Relaxed structures from a DFT study of EtSH adsorbed on amorphous SiO2 with 4.1 Si-CH3 per nm²

They can include metastable forms and reference structures, such as a clean host or a free molecule. Learned potentials proposed many of the starting structures, and made any amorphous part.

A slab (C8H30O54SSi29), relaxed in r2SCAN+rVV10 with the first 34 atoms held:
122
Lattice="12.0481 0 0 -0.1842 12.0409 0 0 0 32" pbc="T T F"
H 6.495 8.504 5
H 1.397 2.37 5.221
H 5.891 4.253 5.189
H 11.44 11.547 5.236
O 0.269 11.591 5.618
O 0.771 2.226 5.933
O 8.161 3.645 6.092
H 10.633 4.226 6.212
Si 6.606 3.958 6.436
Si 6.571 8.685 6.449
Si 0.771 0.764 6.654
O 7.192 10.182 6.744
H 2.94 4.14 6.884
Si 9.444 3.98 7.027
O 5.941 2.668 7.147
O 7.549 7.546 7.092
O 5.076 8.57 7.086
O 2.237 0.405 7.21
O 6.488 5.182 7.481
O 9.145 0.083 7.704
O 11.695 0.874 7.784
O 9.067 5.368 7.81
O 3.884 10.753 7.875
O 9.703 2.679 7.951
Si 7.654 6.183 7.968
Si 7.948 10.878 8
Si 3.326 0.06 8.346
Si 10.2 1.178 8.301
Si 4.285 9.267 8.312
O 8.806 9.659 8.647
O 2.967 8.441 8.835
O 6.863 11.426 9.101
O 5.329 9.28 9.562
O 2.308 11.819 9.685
Si 2.997 4.308 8.333
O 2.996 5.901 8.482
O 4.469 1.164 8.659
Si 5.356 2.518 8.666
O 4.362 3.741 8.987
O 1.771 3.635 9.158
O 7.33 6.454 9.528
Si 2.847 7.032 9.596
O 6.51 2.623 9.817
O 10.337 1.09 9.901
Si 9.22 9.485 10.205
O 1.418 6.813 10.337
O 10.699 10.047 10.442
O 11.704 3.282 10.579
O 4.141 7.033 10.59
Si 1.274 3.345 10.674
O 9.042 7.973 10.716
Si 7.105 11.459 10.711
O 9.015 3.145 10.819
Si 10.439 2.338 10.931
Si 4.982 8.401 10.918
Si 7.571 2.408 11.027
Si 7.704 7.086 10.966
Si 2.021 0.322 11.126
O 7.93 0.842 11.058
O 8.199 10.354 11.094
O 1.968 1.957 11.196
O 0.337 11.857 11.356
O 6.423 7.96 11.513
O 1.667 4.595 11.671
O 5.885 11.238 11.748
Si 1.176 6.158 11.81
O 3.975 9.262 11.848
Si 11.456 10.609 11.752
O 8.059 5.993 12.078
O 0.336 9.361 12.195
O 2.793 11.679 12.249
O 10.742 1.775 12.402
O 7.051 2.721 12.537
O 11.734 6.196 12.454
O 1.965 7.212 12.787
Si 3.384 10.318 12.93
O 10.416 11.197 12.866
H 10.4 4.326 13.151
H 8.92 3.459 13.279
Si 1.17 8.553 13.325
H 3.724 4.724 13.411
Si 5.997 11.204 13.41
Si 10.324 0.658 13.502
H 3.905 2.151 13.506
Si 8.575 5.85 13.631
C 9.486 4.248 13.74
H 7.097 9.08 13.706
H 8.312 10.347 13.712
O 8.763 0.968 13.842
H 2.197 2.534 13.772
O 6.213 0.684 13.94
Si 7.358 1.819 13.902
O 2.27 9.593 13.861
O 4.562 10.68 13.946
Si 11.33 6.648 14.013
O 9.74 6.968 13.988
C 7.31 10.094 14.047
C 3.186 2.529 14.232
O 0.074 8.04 14.39
H 6.326 5.418 14.529
H 6.746 7.128 14.619
S 3.634 4.249 14.664
H 0.367 0.701 14.765
H 9.757 3.961 14.753
C 7.136 6.116 14.75
H 11.973 4.394 14.87
C 11.359 0.835 15.01
H 7.284 10.099 15.139
H 2.933 0.65 15.245
C 11.937 5.413 15.251
C 3.199 1.681 15.49
H 11.238 1.82 15.464
C 7.159 2.756 15.467
H 6.183 3.25 15.465
H 0.905 5.691 15.536
H 7.918 3.5 15.683
H 11.095 0.082 15.755
H 7.408 6.001 15.801
H 4.191 1.663 15.942
H 2.487 2.054 16.229
H 11.323 5.423 16.155
H 7.158 2.021 16.276

A slab (C8H30O54SSi29), relaxed in r2SCAN+rVV10 with the first 34 atoms held:
122
Lattice="12.0481 0 0 -0.1842 12.0409 0 0 0 32" pbc="T T F"
H 6.495 8.504 5
H 1.397 2.37 5.221
H 5.891 4.253 5.189
H 11.44 11.547 5.236
O 0.269 11.591 5.618
O 0.771 2.226 5.933
O 8.161 3.645 6.092
H 10.633 4.226 6.212
Si 6.606 3.958 6.436
Si 6.571 8.685 6.449
Si 0.771 0.764 6.654
O 7.192 10.182 6.744
H 2.94 4.14 6.884
Si 9.444 3.98 7.027
O 5.941 2.668 7.147
O 7.549 7.546 7.092
O 5.076 8.57 7.086
O 2.237 0.405 7.21
O 6.488 5.182 7.481
O 9.145 0.083 7.704
O 11.695 0.874 7.784
O 9.067 5.368 7.81
O 3.884 10.753 7.875
O 9.703 2.679 7.951
Si 7.654 6.183 7.968
Si 7.948 10.878 8
Si 3.326 0.06 8.346
Si 10.2 1.178 8.301
Si 4.285 9.267 8.312
O 8.806 9.659 8.647
O 2.967 8.441 8.835
O 6.863 11.426 9.101
O 5.329 9.28 9.562
O 2.308 11.819 9.685
Si 2.999 4.306 8.334
O 2.986 5.899 8.483
O 4.468 1.166 8.66
Si 5.357 2.518 8.666
O 4.369 3.747 8.986
O 1.784 3.621 9.166
O 7.33 6.455 9.527
Si 2.845 7.031 9.598
O 6.515 2.621 9.813
O 10.338 1.09 9.902
Si 9.225 9.486 10.204
O 1.42 6.808 10.346
O 10.702 10.053 10.441
O 11.715 3.276 10.581
O 4.145 7.029 10.584
Si 1.285 3.341 10.684
O 9.046 7.973 10.713
Si 7.107 11.456 10.711
O 9.019 3.143 10.822
Si 10.445 2.339 10.932
Si 4.983 8.397 10.916
Si 7.574 2.406 11.025
Si 7.707 7.088 10.962
Si 2.028 0.321 11.13
O 7.929 0.839 11.063
O 8.204 10.354 11.093
O 1.983 1.958 11.222
O 0.34 11.866 11.358
O 6.426 7.96 11.511
O 1.674 4.593 11.678
O 5.887 11.223 11.744
Si 1.188 6.157 11.825
Si 11.456 10.618 11.751
O 3.978 9.25 11.853
O 8.061 5.99 12.07
O 0.334 9.372 12.198
O 2.803 11.663 12.237
O 10.749 1.783 12.407
O 7.047 2.723 12.533
O 11.748 6.179 12.484
O 1.966 7.23 12.785
Si 3.391 10.311 12.932
O 10.414 11.208 12.864
H 10.402 4.324 13.19
H 8.906 3.478 13.277
Si 1.17 8.563 13.326
H 3.847 4.357 13.427
Si 6.008 11.185 13.405
Si 10.326 0.667 13.504
Si 8.571 5.863 13.625
H 7.128 9.066 13.684
H 8.326 10.346 13.718
C 9.473 4.257 13.756
O 6.235 0.663 13.93
O 8.77 0.991 13.851
H 3.813 1.65 13.855
Si 7.354 1.819 13.898
O 2.27 9.601 13.866
O 4.572 10.669 13.946
Si 11.32 6.666 14.024
O 9.73 6.989 13.972
C 7.324 10.078 14.039
H 1.708 3.037 14.052
O 0.072 8.054 14.391
H 6.324 5.418 14.517
H 6.717 7.133 14.589
S 3.468 4.533 14.706
C 7.122 6.13 14.735
H 0.359 0.67 14.787
C 3.283 1.745 14.802
C 2.463 3.017 14.841
H 9.711 3.963 14.775
H 2.644 0.865 14.916
C 11.352 0.831 15.02
H 11.884 4.428 14.979
H 7.287 10.07 15.131
C 11.875 5.462 15.315
H 6.116 3.218 15.441
H 11.247 1.823 15.465
C 7.11 2.764 15.453
H 4.025 1.728 15.601
H 0.846 5.731 15.602
H 7.837 3.539 15.669
H 11.061 0.089 15.766
H 1.941 3.127 15.794
H 7.387 6.03 15.789
H 11.247 5.53 16.206
H 7.129 2.037 16.27

A slab (C8H30O54SSi29), relaxed in r2SCAN+rVV10 with the first 34 atoms held:
122
Lattice="12.0481 0 0 -0.1842 12.0409 0 0 0 32" pbc="T T F"
H 6.495 8.504 5
H 1.397 2.37 5.221
H 5.891 4.253 5.189
H 11.44 11.547 5.236
O 0.269 11.591 5.618
O 0.771 2.226 5.933
O 8.161 3.645 6.092
H 10.633 4.226 6.212
Si 6.606 3.958 6.436
Si 6.571 8.685 6.449
Si 0.771 0.764 6.654
O 7.192 10.182 6.744
H 2.94 4.14 6.884
Si 9.444 3.98 7.027
O 5.941 2.668 7.147
O 7.549 7.546 7.092
O 5.076 8.57 7.086
O 2.237 0.405 7.21
O 6.488 5.182 7.481
O 9.145 0.083 7.704
O 11.695 0.874 7.784
O 9.067 5.368 7.81
O 3.884 10.753 7.875
O 9.703 2.679 7.951
Si 7.654 6.183 7.968
Si 7.948 10.878 8
Si 3.326 0.06 8.346
Si 10.2 1.178 8.301
Si 4.285 9.267 8.312
O 8.806 9.659 8.647
O 2.967 8.441 8.835
O 6.863 11.426 9.101
O 5.329 9.28 9.562
O 2.308 11.819 9.685
Si 2.997 4.305 8.335
O 2.989 5.899 8.479
O 4.469 1.165 8.658
Si 5.357 2.518 8.667
O 4.367 3.745 8.985
O 1.779 3.63 9.171
O 7.33 6.455 9.527
Si 2.849 7.03 9.594
O 6.511 2.621 9.818
O 10.332 1.085 9.9
Si 9.22 9.486 10.206
O 1.421 6.817 10.338
O 10.696 10.053 10.444
O 11.709 3.27 10.581
O 4.146 7.029 10.582
Si 1.279 3.339 10.687
O 9.043 7.974 10.717
Si 7.102 11.456 10.711
O 9.016 3.142 10.818
Si 10.438 2.333 10.931
Si 4.981 8.398 10.916
Si 7.572 2.406 11.028
Si 7.704 7.087 10.963
Si 2.025 0.321 11.13
O 7.925 0.838 11.066
O 8.197 10.353 11.095
O 1.977 1.956 11.214
O 0.336 11.865 11.351
O 6.423 7.957 11.513
O 1.653 4.595 11.682
O 5.877 11.226 11.739
Si 1.168 6.156 11.804
O 3.969 9.249 11.849
Si 11.458 10.617 11.751
O 8.064 5.988 12.07
O 0.344 9.367 12.181
O 2.79 11.663 12.247
O 10.73 1.772 12.404
O 11.716 6.205 12.437
O 7.061 2.719 12.542
O 1.948 7.201 12.799
Si 3.382 10.308 12.932
O 10.425 11.196 12.878
H 10.403 4.316 13.176
H 8.928 3.443 13.298
Si 1.165 8.556 13.315
Si 5.994 11.189 13.399
Si 10.332 0.66 13.515
Si 8.567 5.838 13.623
H 7.12 9.07 13.663
H 8.316 10.355 13.739
C 9.482 4.242 13.756
O 6.218 0.666 13.931
O 8.768 0.963 13.86
Si 7.357 1.803 13.899
O 2.268 9.581 13.865
O 4.566 10.659 13.944
Si 11.32 6.65 13.995
O 9.726 6.959 13.995
C 7.308 10.078 14.033
H 6.294 5.427 14.444
O 0.048 8.054 14.371
H 6.739 7.124 14.613
H 0.385 0.808 14.742
C 7.106 6.101 14.722
H 9.742 3.97 14.777
H 11.978 4.404 14.877
C 11.374 0.857 15.011
H 7.243 10.057 15.123
C 11.957 5.432 15.234
H 11.193 1.821 15.492
C 7.13 2.74 15.464
H 6.117 3.145 15.494
H 0.929 5.723 15.493
H 11.193 0.069 15.746
H 7.829 3.548 15.652
H 7.342 5.946 15.776
H 8.895 8.144 16.144
H 11.371 5.466 16.156
H 11.306 9.239 16.175
H 7.213 2.018 16.28
H 9.053 10.602 16.632
C 8.636 8.534 17.129
H 7.55 8.658 17.169
S 11.152 9.721 17.422
C 9.336 9.857 17.379
H 8.926 7.796 17.879
H 9.074 10.265 18.357
